Relaxed point defects in TlNaTh2Cu12Al16O48 (Fm-3)

Each is one defect in a periodic cell, named by the atoms that it adds and removes. Nearby atoms may have rearranged, and its site needn't be the most stable one. Unless it was free, the lattice is the bulk crystal's, which may come from another functional.

One O vacancy (Al16Cu12NaO47Th2Tl, net moment 2 μB), relaxed in r2SCAN:
79
Lattice="7.1428 0 -7.1428 -7.1428 -7.1428 0 0 7.1428 -7.1428" pbc="T T T"
Tl 0 0.002 -14.264
O 3.58 2.316 -12.897
O 3.603 4.85 -12.899
Al 1.739 1.813 -12.528
Al 5.405 5.368 -12.547
O 0 -1.292 -12.204
O 0 1.319 -12.115
O 5.759 3.546 -11.983
O 1.48 3.588 -11.984
Cu 0 0.009 -10.802
Cu -3.537 -0.01 -10.692
Cu 3.537 -0.01 -10.692
O 4.793 1.385 -10.695
Cu 0 3.554 -10.703
Th 3.585 3.595 -10.725
O 2.337 5.756 -10.691
O 4.856 5.752 -10.71
O -2.244 1.36 -10.634
O 2.244 1.36 -10.634
O 5.797 3.602 -9.473
O 1.465 3.493 -9.401
O 0 -1.047 -9.276
Al -1.697 -1.684 -8.861
Al 1.697 -1.684 -8.861
Al 5.424 1.763 -8.907
Al 1.763 5.338 -8.891
Al -1.999 1.812 -8.774
Al 1.999 1.812 -8.774
O 3.691 2.355 -8.493
O 3.604 4.853 -8.512
O -4.993 -0.012 -8.36
O -2.275 0.042 -8.392
O 2.275 0.042 -8.392
O 4.993 -0.012 -8.36
O -1.239 -4.934 -7.156
O 1.239 -4.934 -7.156
O -1.238 2.16 -7.161
O 1.238 2.16 -7.161
Cu 0 3.539 -7.167
O -1.261 4.898 -7.157
O 1.261 4.898 -7.157
Cu 0 -3.561 -7.145
Cu -3.519 -3.538 -7.117
Cu 3.519 -3.538 -7.117
O -1.264 -2.221 -7.14
O 1.264 -2.221 -7.14
Cu -3.609 -0.009 -7.11
Na 0 -0.024 -7.055
Cu 3.609 -0.009 -7.11
O -4.965 0.016 -5.859
O -2.253 -0.016 -5.857
O 2.253 -0.016 -5.857
O 4.965 0.016 -5.859
O -3.58 -4.826 -5.754
O -3.603 -2.293 -5.756
Al -1.739 -5.329 -5.385
Al -5.405 -1.775 -5.405
Al -1.732 -1.757 -5.401
Al 1.732 -1.757 -5.401
Al -1.734 1.705 -5.4
Al 1.734 1.705 -5.4
O 0 -1.284 -4.897
O 0 1.238 -4.89
O -5.759 -3.597 -4.84
O -1.48 -3.555 -4.841
O -4.793 -5.758 -3.552
Th -3.585 -3.547 -3.582
O -4.856 -1.391 -3.567
Cu 0 -0.037 -3.561
Cu 0 3.567 -3.595
O -2.337 -1.387 -3.548
O -1.465 -3.65 -2.258
O -5.797 -3.541 -2.331
O 0 -1.308 -2.203
O 0 1.229 -2.206
Al -5.424 -5.38 -1.765
Al -1.763 -1.805 -1.748
O -3.691 -4.788 -1.35
O -3.604 -2.29 -1.369
